Relaxed structures: amorphous SiO2/HfO2 with an oxide layer of 75% Ag and 25% Sc

Each slab has the added oxide between SiO2 below and HfO2 above. Learned potentials melted, quenched and relaxed it. DFT then relaxed only its middle, for up to 12 steps.

A slab (Ag6Hf24O102Sc2Si24), relaxed in r2SCAN:
158
Lattice="10.5 0 0 0 10.5 0 0 0 29" pbc="T T F"
O 3.533 9.895 5.43
O 1.272 0.677 5.519
O 3.287 2.171 5.486
O 3.229 7.18 5.78
O 9.991 2.781 5.873
Si 2.821 0.724 6.033
O 2.45 4.68 5.997
O 9.232 0.253 6.222
O 5.011 3.895 6.174
Si 0.002 1.269 6.28
O 7.404 2.807 6.329
Si 3.462 3.5 6.393
Si 3.416 8.642 6.461
Si 2.376 6.126 6.691
Si 8.826 3.444 6.801
O 8.62 5.064 6.9
O 0.836 6.633 6.853
Si 6.089 3.212 7.177
O 1.993 8.897 7.257
O 7.237 9.408 7.348
O 4.726 8.61 7.394
Si 8.752 9.887 7.522
O 3.221 0.674 7.639
O 6.768 6.92 7.593
O 9.786 8.64 7.694
O 0.48 1.343 7.84
Si 0.744 7.982 7.783
O 5.498 1.942 7.999
O 3.233 3.182 7.992
Si 7.53 5.58 8.016
Si 6.188 8.374 8.012
O 6.457 4.384 8.228
O 3.021 6.167 8.206
O 9.069 2.975 8.343
Si 3.953 1.817 8.541
O 8.807 0.345 8.841
Si 9.789 1.639 8.9
O 1.123 7.541 9.322
O 8.178 5.657 9.523
Si 2.547 6.781 9.644
O 6.085 8.62 9.6
O 3.887 1.754 10.113
O 3.662 7.811 10.164
O 10.33 1.932 10.365
O 2.369 5.662 10.797
Si 4.949 8.571 10.768
O 6.954 3.614 11.016
Si 7.945 4.913 10.952
O 4.456 10.019 11.234
Si 4.265 1.071 11.526
O 9.388 4.243 11.453
Si 9.788 2.668 11.694
O 7.349 5.966 12.001
O 5.669 1.628 12.122
O 4.717 5.455 12.131
O 5.598 7.897 12.056
O 8.43 1.824 12.162
Si 6.937 2.603 12.294
Si 3.095 5.43 12.277
Ag 0.133 6.509 12.302
O 2.99 1.345 12.471
O 0.48 2.502 12.735
O 2.672 3.922 12.697
Si 5.929 6.433 12.674
Ag 8.907 10.202 12.829
Si 2.065 2.503 13.163
O 9.461 8.23 13.188
O 2.52 6.532 13.277
O 7.029 3.337 13.717
O 5.997 6.497 14.249
O 2.043 2.25 14.742
Si 9.909 7.95 14.732
O 0.083 6.435 14.854
Ag 1.466 0.199 15.094
O 0.839 8.719 15.058
Ag 4.054 3.446 15.179
O 5.569 1.908 15.336
Si 6.883 2.833 15.31
Hf 2.087 6.998 15.265
Ag 4.552 10.399 15.275
Ag 0.008 2.677 15.661
O 8.732 8.369 15.744
O 8.182 1.957 15.763
O 3.476 5.447 15.772
O 3.385 8.469 15.782
Sc 5.521 5.966 16.029
O 6.889 4.219 16.256
O 7.013 6.743 17.364
O 1.829 6.867 17.381
O 7.167 10.217 17.528
O 1.728 3.178 17.555
O 9.381 3.34 17.641
O 9.699 10.267 17.584
O 1.911 10.384 17.611
Hf 8.425 1.333 17.723
O 4.277 3.277 17.688
O 9.569 6.7 17.694
O 4.443 6.802 17.676
Hf 8.383 8.524 17.716
O 4.386 10.387 17.691
Hf 8.343 5.114 17.833
Hf 3.131 8.615 17.845
Sc 2.999 5.023 17.881
Hf 2.985 1.588 18.083
O 6.822 1.779 18.903
Hf 0.391 3.315 19.135
O 6.835 4.921 19.133
Hf 0.493 6.809 19.12
Hf 5.795 10.293 19.079
Hf 5.539 3.336 19.207
Hf 5.749 6.817 19.162
Hf 0.493 10.266 19.151
O 1.528 5.062 19.293
O 1.642 8.52 19.311
O 6.887 8.495 19.272
O 9.561 1.518 19.529
O 1.598 1.569 19.517
O 9.599 8.559 19.533
O 4.34 1.559 19.643
O 9.508 5.018 19.599
O 4.311 5.066 19.615
O 4.377 8.572 19.553
O 5.471 6.801 21.247
O 0.222 3.294 21.267
O 5.47 3.299 21.251
O 0.222 6.796 21.268
O 0.22 10.292 21.265
O 5.469 10.302 21.25
O 2.944 3.299 21.449
O 2.942 6.799 21.444
O 2.942 10.296 21.446
O 8.196 3.302 21.456
O 8.198 6.804 21.456
O 8.194 10.305 21.457
Hf 4.061 1.548 21.732
Hf 4.06 5.051 21.731
Hf 4.06 8.549 21.729
Hf 9.312 1.552 21.751
Hf 9.313 5.052 21.752
Hf 9.312 8.554 21.75
Hf 1.481 3.295 22.846
Hf 6.722 3.303 22.839
Hf 1.48 6.796 22.846
Hf 6.722 6.803 22.836
Hf 1.48 10.294 22.844
Hf 6.721 10.304 22.839
O 0.19 1.546 23.22
O 5.431 1.555 23.207
O 0.185 5.044 23.224
O 5.429 5.056 23.206
O 0.185 8.552 23.223
O 5.43 8.553 23.203
O 2.632 1.545 23.264
O 7.872 1.555 23.274
O 2.628 5.05 23.264
O 7.87 5.053 23.268
O 2.629 8.543 23.264
O 7.87 8.555 23.27

A slab (Ag6Hf24O102Sc2Si24), relaxed in r2SCAN:
158
Lattice="10.5 0 0 0 10.5 0 0 0 28" pbc="T T F"
O 6.418 1.572 5.028
O 4.098 6.416 5.029
O 6.151 4.342 5.054
O 1.29 6.825 5.073
O 8.534 3.008 5.201
O 9.166 7.465 5.173
O 7.341 9.453 5.334
O 0.769 2.7 5.6
Si 6.956 3.012 5.597
O 6.619 6.899 5.605
O 4.811 10.078 5.593
O 10.021 4.987 5.663
Si 5.498 5.743 5.661
Si 6.309 0.128 5.787
Si 10.364 6.546 5.803
Si 2.75 7.057 5.768
Si 7.791 7.989 5.888
Si 9.867 3.431 6.008
O 2.774 8.665 5.999
O 2.642 0.963 6.058
Si 3.431 10.082 6.422
Si 2.055 2.389 6.556
O 3.116 3.634 6.576
O 6.863 2.955 7.23
O 5.06 5.32 7.168
O 2.64 6.227 7.162
O 6.517 0.387 7.372
O 10.346 6.828 7.414
Si 3.524 4.917 7.521
O 8.091 8.083 7.495
O 9.66 3.035 7.583
O 3.594 10.123 8.028
O 1.585 2.335 8.114
Si 6.589 1.735 8.258
Si 9.029 7.041 8.334
O 8.13 5.674 8.508
Si 0.054 2.277 8.7
O 5.202 2.079 9.023
O 3.429 4.76 9.118
O 10.274 0.727 9.201
O 7.692 1.576 9.41
Si 3.332 9.9 9.618
Ag 1.273 7.132 9.726
O 9.572 7.562 9.715
O 6.011 4.811 9.938
O 1.755 9.769 9.896
O 10.31 3.162 10.02
Si 7.38 5.691 9.962
O 3.941 8.478 10.13
O 6.901 7.241 10.217
Si 4.457 4.797 10.386
Si 0.474 0.02 10.524
O 3.819 0.632 10.569
Si 4.776 1.936 10.584
Si 7.497 1.022 10.921
O 7.293 9.914 10.857
O 4.178 3.349 11.113
O 8.296 5.1 11.159
O 4.131 6.106 11.289
Si 7.034 8.383 11.347
O 10.232 9.389 11.377
O 0.75 1.294 11.542
O 6.089 1.615 11.519
Si 10.135 2.5 11.494
Si 4.118 7.728 11.599
O 8.719 1.674 11.754
O 10.37 6.543 12.021
O 5.596 8.258 12.14
Si 9.416 5.233 12.35
Si 9.843 8.096 12.296
O 10.242 3.797 12.442
O 8.208 8.051 12.401
O 3.001 8.102 12.656
O 8.738 5.423 13.769
O 10.435 8.451 13.757
Ag 6.356 1.426 14.25
Sc 1.871 8.307 14.335
Ag 6.159 8.264 14.509
Sc 7.721 4.9 15.322
Ag 8.965 8.384 15.348
O 6.653 3.282 15.409
O 2.053 6.7 15.443
O 2.08 9.948 15.427
Ag 4.209 10.241 15.432
Ag 4.197 6.315 15.497
O 6.464 6.359 15.628
O 6.433 10.19 15.577
O 7.894 8.295 17.222
O 5.285 1.319 17.334
O 2.62 1.512 17.3
O 2.61 4.675 17.312
O 0.126 4.875 17.307
O 0.17 8.334 17.253
O 0.143 1.309 17.35
Hf 6.352 3.071 17.391
O 7.87 4.703 17.442
O 5.298 4.902 17.447
Hf 1.542 6.581 17.423
O 2.67 8.344 17.403
Hf 1.545 10.116 17.417
O 5.404 8.363 17.516
Hf 6.59 10.089 17.621
Hf 6.59 6.633 17.731
Hf 1.405 3.088 17.769
O 7.812 1.839 17.919
Hf 9.33 8.344 18.796
Hf 9.398 1.183 18.898
Hf 3.955 1.365 18.898
Hf 3.927 4.826 18.919
Hf 9.383 5.021 18.851
Hf 3.953 8.356 18.925
O 2.838 6.548 19.047
O 8.154 10.041 18.958
O 2.845 10.157 19.039
O 8.121 6.636 19.096
O 2.712 3.085 19.298
O 5.347 3.091 19.315
O 10.371 3.12 19.293
O 0.147 6.602 19.281
O 0.162 10.027 19.307
O 5.367 10.156 19.343
O 5.344 6.588 19.384
O 4.196 1.347 21.012
O 9.445 1.347 21.015
O 4.196 4.849 21.012
O 9.445 4.848 21.014
O 4.196 8.347 21.012
O 9.446 8.345 21.014
O 1.473 1.344 21.214
O 6.725 1.346 21.21
O 1.474 4.844 21.213
O 6.725 4.845 21.209
O 1.474 8.345 21.211
O 6.724 8.347 21.209
Hf 0.361 3.093 21.5
Hf 5.612 3.097 21.495
Hf 0.361 6.593 21.5
Hf 5.612 6.596 21.495
Hf 0.363 10.092 21.499
Hf 5.613 10.097 21.497
Hf 2.949 1.344 22.599
Hf 8.198 1.345 22.6
Hf 2.949 4.843 22.599
Hf 8.198 4.845 22.6
Hf 2.95 8.342 22.599
Hf 8.197 8.345 22.599
O 1.804 3.094 23.027
O 4.244 3.096 22.968
O 7.053 3.097 23.023
O 9.494 3.097 22.973
O 1.805 6.594 23.024
O 4.245 6.596 22.971
O 7.054 6.596 23.021
O 9.495 6.596 22.974
O 1.804 10.093 23.025
O 4.246 10.095 22.969
O 7.053 10.097 23.021
O 9.495 10.094 22.972

A slab (Ag6Hf24O102Sc2Si24), relaxed in r2SCAN:
158
Lattice="10.5 0 0 0 10.5 0 0 0 28" pbc="T T F"
O 2.559 4.74 5.004
O 4.433 6.752 5.017
O 5.259 4.156 5.073
O 10.474 4.151 5.34
Si 4.066 5.213 5.451
O 2.59 8.597 5.45
O 5.133 9.379 5.513
O 5.955 1.586 5.558
O 10.284 9.016 5.728
O 7.864 3.404 5.751
Si 6.244 3.152 5.938
Si 4.122 8.143 5.856
Si 1.242 4.993 5.955
O 0.971 6.608 5.986
O 7.634 10.082 6.014
Si 6.064 0.06 6.172
Si 1.165 8.214 6.158
Si 9.262 3.897 6.415
Si 8.955 9.348 6.654
O 3.843 5.244 7.05
O 9.126 5.378 7.057
O 8.441 7.936 7.228
O 5.896 3.523 7.483
O 1.379 4.453 7.507
O 4.256 7.725 7.455
O 9.848 2.943 7.63
O 5.434 0.229 7.671
O 1.408 8.662 7.691
O 6.817 6.023 7.831
Si 8.358 6.497 7.907
O 9.446 10.3 7.868
Si 3.867 6.323 8.244
Si 6.134 4.733 8.545
Si 0.545 3.571 8.604
O 7.44 1.04 9.118
O 2.537 6.694 9.068
Si 2.047 8.25 9.089
Si 5.938 0.429 9.213
O 1.627 2.624 9.247
Si 9.005 0.534 9.277
O 4.859 5.511 9.251
O 8.796 6.514 9.466
O 3.36 9.134 9.467
O 4.549 1.135 9.764
O 9.993 1.7 9.799
O 6.864 3.948 9.779
O 10.424 4.514 9.795
O 0.82 8.369 10.126
Si 3.418 0.043 10.256
O 1.903 0.443 10.272
O 6.085 9.757 10.398
Si 1.034 1.785 10.593
Si 9.483 5.547 10.578
O 9.031 10.023 10.581
Si 7.082 3.913 11.404
O 1.974 2.767 11.616
O 8.446 4.792 11.575
O 10.275 6.479 11.646
Si 0.704 7.803 11.622
Ag 3.886 3.745 11.676
O 3.899 10.205 11.793
Si 5.473 9.694 11.923
O 0.291 1.062 12.003
Si 9.714 10.378 12.014
O 7.401 2.44 12.079
O 5.822 4.561 12.165
O 2.142 7.456 12.168
O 10.421 8.958 12.541
O 5.397 8.261 12.622
O 6.084 0.333 12.951
O 8.618 0.28 13.138
Ag 1.194 3.714 13.243
Ag 2.534 1.066 13.265
Si 7.369 1.319 13.265
Sc 3.587 7.66 13.374
Ag 6.532 6.015 13.574
Ag 9.112 7.785 14.017
O 2.975 9.212 14.402
O 3.07 6.057 14.545
O 7.289 1.881 14.787
O 0.956 1.225 14.989
Ag 4.876 10.207 14.957
O 7.375 7.232 15.079
O 0.777 4.437 15.187
Si 1.685 5.834 15.314
O 0.7 7.124 15.272
Sc 1.474 9.854 15.491
Hf 0.51 2.62 16.26
O 10.177 9.352 16.586
Hf 7.268 1.987 16.842
O 2.593 0.453 16.895
O 5.644 0.66 16.897
O 9.293 1.54 16.911
O 2.337 3.095 16.946
O 5.544 3.173 16.915
O 2.156 5.878 16.941
O 5.51 8.493 16.892
O 5.542 5.971 16.999
Hf 7.201 7.242 16.968
O 9.15 6.392 17.129
O 2.23 8.431 17.065
Hf 0.364 7.507 17.343
Hf 3.959 1.985 17.417
Hf 3.929 7.335 17.432
O 7.685 3.688 17.987
O 0.21 3.738 18.061
O 7.709 8.921 18.119
Hf 9.434 10.321 18.291
Hf 5.714 4.605 18.426
Hf 2.14 4.544 18.507
Hf 9.166 4.955 18.538
Hf 5.845 9.862 18.455
Hf 2.218 9.9 18.585
O 7.447 0.871 18.78
O 3.932 3.51 18.819
O 0.597 0.853 18.927
O 3.862 6.013 18.945
O 7.332 6.046 18.946
O 0.401 8.827 18.884
O 4.021 8.753 18.855
O 4.02 0.789 19.01
O 0.524 6.085 18.972
O 2.222 4.921 20.602
O 5.724 4.921 20.602
O 9.225 4.921 20.601
O 2.224 10.17 20.604
O 5.722 10.17 20.604
O 9.225 10.17 20.604
O 2.224 2.195 20.796
O 5.724 2.196 20.798
O 9.221 2.196 20.796
O 2.223 7.447 20.794
O 5.723 7.447 20.797
O 9.223 7.447 20.796
Hf 0.472 1.081 21.085
Hf 3.973 1.081 21.087
Hf 7.472 1.081 21.087
Hf 0.472 6.331 21.084
Hf 3.972 6.332 21.084
Hf 7.473 6.332 21.085
Hf 2.224 3.667 22.185
Hf 5.724 3.668 22.185
Hf 9.223 3.668 22.185
Hf 2.223 8.917 22.186
Hf 5.724 8.917 22.187
Hf 9.224 8.917 22.187
O 0.472 2.52 22.608
O 3.973 2.52 22.611
O 7.473 2.519 22.614
O 0.472 4.962 22.559
O 3.972 4.961 22.559
O 7.475 4.961 22.558
O 0.473 7.769 22.61
O 3.972 7.769 22.61
O 7.474 7.769 22.612
O 0.474 10.212 22.561
O 3.973 10.211 22.562
O 7.473 10.21 22.561

A slab (Ag6Hf24O102Sc2Si24), relaxed in r2SCAN:
158
Lattice="10.5 0 0 0 10.5 0 0 0 28" pbc="T T F"
O 8.712 0.802 5.125
O 0.924 1.578 5.24
O 3.571 0.845 5.292
O 3.072 6.178 5.281
O 9.361 3.34 5.367
O 2.744 3.464 5.381
O 6.132 10.405 5.523
O 8.337 8.736 5.567
Si 9.87 1.815 5.705
O 0.664 5.128 5.689
Si 2.43 1.911 5.809
O 8.807 6.131 5.777
O 4.128 8.732 5.751
Si 2.249 4.91 5.93
Si 7.721 10.218 5.869
Si 9.651 4.77 6.111
Si 4.583 10.281 6.05
Si 3.612 7.319 6.337
Si 8.448 7.494 6.607
O 4.711 6.505 7.216
O 9.931 1.533 7.309
O 7.008 7.413 7.301
O 2.352 7.602 7.347
O 2.51 1.845 7.436
O 7.852 10.403 7.481
O 2.392 4.998 7.554
O 4.439 0.126 7.653
O 9.295 4.494 7.684
O 9.434 7.773 7.885
O 7.606 2.42 7.977
O 6.715 4.896 8.065
Si 6.062 6.389 8.076
Si 8.604 1.15 8.162
Si 7.96 3.932 8.436
Si 2.115 6.365 8.386
Si 3.667 1.329 8.455
O 4.771 2.489 8.831
O 0.644 6.384 9.077
Si 9.763 7.162 9.324
O 5.754 6.98 9.514
O 2.907 0.544 9.645
O 8.939 1.091 9.749
O 3.027 6.449 9.745
O 8.517 3.752 9.949
O 8.467 6.325 9.918
Si 5.228 2.408 10.465
O 4.618 9.136 10.646
O 6.768 2.162 10.728
Si 8.377 2.32 10.706
O 9.696 8.167 10.652
Si 5.53 7.808 10.85
Si 3.681 10.435 10.932
O 4.652 3.717 11.197
O 4.649 1.146 11.323
Si 8.433 7.271 11.291
Si 3.074 6.472 11.363
O 7.007 8.08 11.465
O 4.636 6.805 11.786
O 2.529 10.157 12.03
O 2.671 5.069 12.054
O 2.147 7.59 12.067
O 9.013 2.344 12.16
Si 3.707 3.883 12.525
Ag 0.734 1.445 12.559
O 8.723 6.467 12.635
O 2.819 2.608 13.01
Si 2.449 8.859 13.039
Ag 7.807 3.592 13.44
Ag 0.968 3.905 13.739
O 4.567 4.222 13.845
O 3.87 8.764 13.782
O 9.716 0.276 13.923
Ag 7.486 0.563 14.118
O 1.264 9.092 14.086
Ag 5.33 6.479 14.176
Hf 8.961 6.332 14.624
O 9.417 8.257 14.793
Si 10.342 9.557 14.769
O 7.258 5.09 14.879
O 5.557 1.118 15.043
Sc 3.885 2.553 14.997
Ag 9.563 2.186 15.061
O 10.461 5.227 15.092
Hf 4.522 9.806 15.421
O 6.333 8.553 15.45
O 3.032 0.764 15.715
O 2.211 3.243 15.86
O 0.26 10.029 16.313
O 8.118 6.708 16.536
O 8.049 0.336 16.676
O 3.388 8.564 16.706
O 7.701 3.082 16.831
O 5.116 3.31 16.757
Si 6.898 7.868 16.804
O 10.358 3.058 16.899
Sc 1.101 4.747 16.943
Hf 6.676 4.825 16.855
Hf 1.411 1.564 16.963
O 5.71 6.73 17.121
Hf 6.429 1.456 17.183
O 0.425 6.813 17.155
O 5.377 10.214 17.216
Hf 1.407 8.597 17.487
O 2.911 5.263 17.765
O 7.736 8.483 18.082
O 2.053 10.498 18.106
O 2.154 2.675 18.37
O 7.953 5.025 18.41
Hf 9.309 6.684 18.397
Hf 8.883 10.338 18.404
Hf 9.032 3.139 18.455
Hf 3.918 3.438 18.47
Hf 4.062 6.794 18.475
Hf 3.924 9.994 18.573
O 10.266 1.343 18.762
O 4.887 1.546 18.832
O 7.668 1.471 18.877
O 10.412 4.907 18.855
O 10.254 8.602 18.872
O 5.18 5.003 18.965
O 2.577 8.15 19
O 5.152 8.439 19.054
O 3.955 3.206 20.593
O 9.21 3.224 20.592
O 3.961 6.695 20.599
O 9.213 6.724 20.591
O 3.954 10.219 20.602
O 9.207 10.213 20.6
O 1.232 3.217 20.794
O 6.484 3.215 20.78
O 1.24 6.718 20.791
O 6.486 6.712 20.782
O 1.233 10.215 20.807
O 6.479 10.216 20.796
Hf 0.12 1.467 21.085
Hf 5.363 1.467 21.082
Hf 0.12 4.97 21.078
Hf 5.364 4.962 21.077
Hf 0.12 8.465 21.09
Hf 5.371 8.461 21.08
Hf 2.704 3.213 22.181
Hf 7.948 3.22 22.173
Hf 2.703 6.709 22.183
Hf 7.954 6.715 22.173
Hf 2.705 10.213 22.19
Hf 7.951 10.217 22.181
O 9.24 1.474 22.547
O 9.24 4.974 22.543
O 3.995 8.457 22.547
O 1.553 1.468 22.615
O 3.994 1.466 22.559
O 6.801 1.472 22.606
O 1.55 4.968 22.611
O 3.993 4.953 22.553
O 6.799 4.966 22.602
O 1.555 8.46 22.62
O 6.804 8.463 22.604
O 9.243 8.466 22.556

A slab (Ag6Hf24O102Sc2Si24), relaxed in r2SCAN:
158
Lattice="10.5 0 0 0 10.5 0 0 0 29" pbc="T T F"
O 4.519 5.859 5.496
O 6.736 7.377 5.635
O 4.384 8.617 5.597
O 4.951 3.143 5.83
O 5.227 0.574 6.032
O 8.844 5.83 5.973
Si 5.155 7.275 6.019
O 8.979 3.137 6.172
O 2.621 10.382 6.285
O 0.638 4.596 6.429
Si 4.517 4.554 6.487
Si 4.161 9.939 6.504
Si 8.043 7.101 6.569
O 9.036 8.365 6.631
O 8.569 0.456 6.678
O 1.422 2.11 6.739
Si 9.541 4.578 6.688
Si 5.426 1.963 6.847
Si 8.461 1.982 7.194
O 3.075 4.313 7.18
Si 1.598 0.597 7.32
Si 1.624 3.633 7.294
O 6.899 2.22 7.413
Si 9.264 9.726 7.468
O 0.322 10.137 7.513
O 5.689 4.797 7.594
O 5.017 7.252 7.645
O 7.51 6.721 8.067
O 4.37 9.854 8.143
O 4.508 1.939 8.201
O 9.303 4.631 8.322
Si 6.006 6.187 8.366
O 9.339 2.092 8.575
O 2.257 0.732 8.799
O 1.1 3.578 8.847
O 8.564 9.489 8.935
Si 3.866 0.668 8.985
Si 10.008 3.449 9.207
O 5.83 5.915 9.908
Si 8.388 9.062 10.505
O 4.215 0.958 10.572
O 4.355 3.738 10.636
O 9.823 3.749 10.762
Ag 9.129 5.738 10.915
O 8.057 7.522 10.916
Si 5.182 5.086 11.108
O 9.928 9.279 11.053
O 7.194 9.936 11.17
Si 4.139 2.361 11.449
O 1.004 0.767 11.83
Ag 1.188 4.492 11.847
O 4.203 6.101 11.835
O 6.418 4.487 11.983
O 2.776 2.532 12.293
Si 0.045 10.052 12.298
O 5.331 2.123 12.539
O 4.398 8.758 12.472
Sc 5.768 10.196 12.461
O 7.812 2.382 12.886
Si 1.625 1.645 13.047
Ag 0.398 6.85 12.955
Si 4.096 7.255 13.036
Si 6.484 3.261 13.063
Ag 7.966 7.181 13.059
O 9.335 0.154 13.158
O 0.955 9.1 13.262
O 0.531 2.725 13.533
O 2.685 6.734 13.694
Si 8.229 1.106 13.844
O 6.916 0.179 14.03
O 5.386 6.991 14.006
O 2.183 0.665 14.203
O 6.184 3.906 14.496
O 9.288 4.452 14.53
Si 1.666 9.66 14.72
Si 10.09 3.062 14.862
O 9.004 1.851 15.059
O 7.979 6.546 15.121
O 2.853 8.719 15.244
O 0.325 6.429 15.329
Hf 5.885 5.68 15.392
Ag 8.802 8.929 15.412
Si 9.357 5.741 15.577
O 0.453 9.672 15.747
Hf 2.318 6.71 15.831
O 3.964 5.44 15.895
O 0.576 3.354 16.039
O 9.16 5.245 17.113
O 6.154 5.59 17.35
O 2.059 5.366 17.502
O 9.533 7.912 17.537
O 5.465 8.231 17.527
Ag 7.247 9.517 17.54
O 2.192 7.871 17.555
O 2.166 0.016 17.712
O 9.223 0.092 17.65
O 5.721 3.042 17.697
O 2.354 2.875 17.804
O 9.147 2.911 17.917
Hf 3.911 4.154 17.909
Hf 0.373 9.498 17.895
Hf 0.498 3.966 17.979
Sc 3.779 9.274 17.974
Hf 7.51 4.12 18.116
O 4.177 0.431 19.1
O 4.043 5.688 19.141
Hf 5.808 6.993 19.104
Hf 2.246 1.42 19.214
Hf 9.146 1.369 19.233
Hf 2.125 6.708 19.23
Hf 9.211 6.923 19.193
O 7.286 0.519 19.307
Hf 5.716 1.67 19.313
O 0.326 5.601 19.287
O 7.582 5.642 19.356
O 0.441 0.372 19.479
O 0.533 8.163 19.643
O 0.567 2.864 19.67
O 3.992 2.996 19.701
O 3.896 8.145 19.652
O 7.463 8.11 19.671
O 7.394 3.003 19.76
O 2.222 7.028 21.327
O 5.715 7.023 21.331
O 9.214 7.024 21.328
O 2.226 1.772 21.352
O 5.718 1.769 21.353
O 9.213 1.769 21.354
O 2.222 4.298 21.537
O 5.718 4.296 21.547
O 9.218 4.295 21.542
O 2.224 9.555 21.525
O 5.727 9.553 21.528
O 9.222 9.553 21.526
Hf 0.471 3.183 21.834
Hf 3.969 3.18 21.839
Hf 7.467 3.182 21.84
Hf 0.473 8.438 21.805
Hf 3.974 8.435 21.807
Hf 7.473 8.435 21.809
Hf 2.225 0.514 22.929
Hf 5.725 0.514 22.932
Hf 9.223 0.513 22.931
Hf 2.221 5.776 22.916
Hf 5.718 5.776 22.923
Hf 9.22 5.776 22.918
O 0.472 1.809 23.304
O 3.971 1.808 23.313
O 7.467 1.81 23.314
O 0.469 7.068 23.277
O 3.967 7.068 23.284
O 7.467 7.068 23.285
O 0.474 9.866 23.343
O 3.976 9.864 23.343
O 7.476 9.865 23.348
O 0.472 4.628 23.352
O 3.966 4.626 23.359
O 7.47 4.628 23.357

A slab (Ag6Hf24O102Sc2Si24), relaxed in r2SCAN:
158
Lattice="10.5 0 0 0 10.5 0 0 0 29" pbc="T T F"
O 7.79 6.24 5.482
O 4.939 6.402 5.534
O 10.41 6.859 5.472
O 6.233 4.165 5.707
O 9.533 4.225 5.812
O 0.733 9.463 5.843
O 2.525 7.428 5.857
O 2.498 0.951 6.022
Si 6.339 5.727 6.037
O 10.414 1.648 6.128
O 7.831 2.153 6.104
Si 9.263 5.832 6.065
Si 0.988 7.881 6.192
O 5.089 1.95 6.266
Si 1.001 0.464 6.47
Si 9.294 2.764 6.538
Si 6.422 2.822 6.575
Si 3.802 6.824 6.649
Si 3.625 1.691 6.934
O 2.949 3.075 7.42
O 6.349 5.993 7.644
O 4.55 7.909 7.614
O 3.467 5.588 7.682
O 9.305 6.053 7.689
O 0.857 7.606 7.795
O 1.061 4.887 8.031
O 0.977 0.293 8.076
O 7.126 8.416 8.119
O 3.947 0.714 8.167
O 9.174 3.035 8.162
O 6.599 3.22 8.162
Si 2.572 4.368 8.294
Si 5.906 7.375 8.349
Si 0.24 6.236 8.425
O 9.079 9.995 8.807
O 6.504 0.295 8.912
Si 7.905 3.385 9.139
Si 7.565 9.588 9.138
Si 0.053 10.432 9.328
Si 4.987 0.718 9.423
O 2.99 4.03 9.785
O 5.641 7.208 9.919
O 8.082 4.787 9.964
O 0.135 6.486 9.983
O 4.854 2.15 10.141
O 0.772 9.268 10.196
O 10.464 1.205 10.334
O 7.782 2.297 10.381
O 4.55 10.116 10.529
O 7.465 8.956 10.659
Si 4.181 3.477 10.788
O 5.231 4.579 11.178
Si 6.498 7.748 11.182
Si 0.35 6.231 11.548
Si 8.07 5.148 11.566
O 1.603 5.215 11.718
Si 1.214 9.064 11.73
Si 10.474 1.33 11.942
O 7.264 6.524 11.869
O 2.801 8.814 11.917
Si 7.646 2.291 12.021
Si 4.279 9.513 11.999
O 3.239 3.078 12.092
O 9.558 5.507 12.116
Ag 4.062 6.183 12.05
O 5.377 8.299 12.232
O 0.584 7.67 12.267
O 0.708 2.688 12.383
Si 1.869 3.81 12.54
O 7.732 3.856 12.466
O 0.751 10.462 12.504
O 8.973 1.404 12.558
O 6.396 1.651 12.76
O 4.314 10.418 13.298
O 1.897 4.362 14.04
Sc 5.524 1.067 14.435
Ag 2 0.449 14.576
Ag 3.054 5.92 14.74
O 9.599 8.861 14.654
Hf 9.038 10.474 15.425
O 7.123 0.659 15.558
Ag 0.9 8.262 15.576
Ag 3.89 9.126 15.631
O 3.907 0.895 15.738
Ag 1.862 3.106 15.659
O 0.134 1.061 15.774
O 4.178 7.065 16.013
O 9.079 10.042 17.414
O 5.419 2.358 17.51
O 1.773 7.492 17.516
O 1.988 2.251 17.586
O 1.908 4.996 17.626
O 9.006 7.366 17.628
O 8.934 2.06 17.695
O 9.013 4.87 17.66
O 5.513 5.274 17.657
Hf 3.575 6.252 17.737
O 1.98 10.233 17.658
O 5.425 10.232 17.666
Hf 3.764 1.066 17.804
Sc 7.077 1.13 17.836
Hf 0.255 1.064 17.876
Hf 7.374 6.079 17.956
Hf 0.181 6.261 18.093
O 3.849 7.801 18.978
O 6.972 7.752 18.971
Hf 5.418 3.663 19.098
Hf 1.954 8.908 19.112
Hf 8.94 8.891 19.08
Hf 8.953 3.47 19.164
Hf 2.001 3.624 19.177
Hf 5.456 9.072 19.229
O 0.266 2.491 19.39
O 3.731 2.505 19.37
O 7.123 2.559 19.382
O 0.197 7.741 19.467
O 0.147 10.248 19.538
O 3.689 5.045 19.562
O 7.289 5.066 19.62
O 7.283 10.245 19.575
O 3.684 10.281 19.621
O 0.233 5.01 19.65
O 1.965 3.876 21.273
O 5.463 3.875 21.273
O 8.964 3.875 21.275
O 1.962 9.125 21.275
O 5.464 9.126 21.277
O 8.964 9.126 21.277
O 5.467 1.15 21.469
O 8.964 1.149 21.474
O 1.965 1.151 21.469
O 1.967 6.401 21.467
O 5.464 6.4 21.47
O 8.965 6.399 21.473
Hf 0.215 0.036 21.761
Hf 3.715 0.037 21.758
Hf 7.214 0.036 21.763
Hf 0.216 5.287 21.758
Hf 3.715 5.286 21.758
Hf 7.213 5.287 21.758
Hf 1.966 2.623 22.857
Hf 5.465 2.621 22.857
Hf 8.965 2.622 22.858
Hf 1.966 7.871 22.857
Hf 5.464 7.871 22.859
Hf 8.966 7.871 22.859
O 0.215 3.913 23.228
O 3.715 3.914 23.23
O 7.211 3.913 23.229
O 0.215 9.161 23.231
O 3.711 9.165 23.229
O 7.214 9.164 23.234
O 0.215 1.474 23.284
O 3.716 1.474 23.283
O 7.214 1.474 23.288
O 0.218 6.721 23.282
O 3.715 6.724 23.286
O 7.213 6.725 23.283
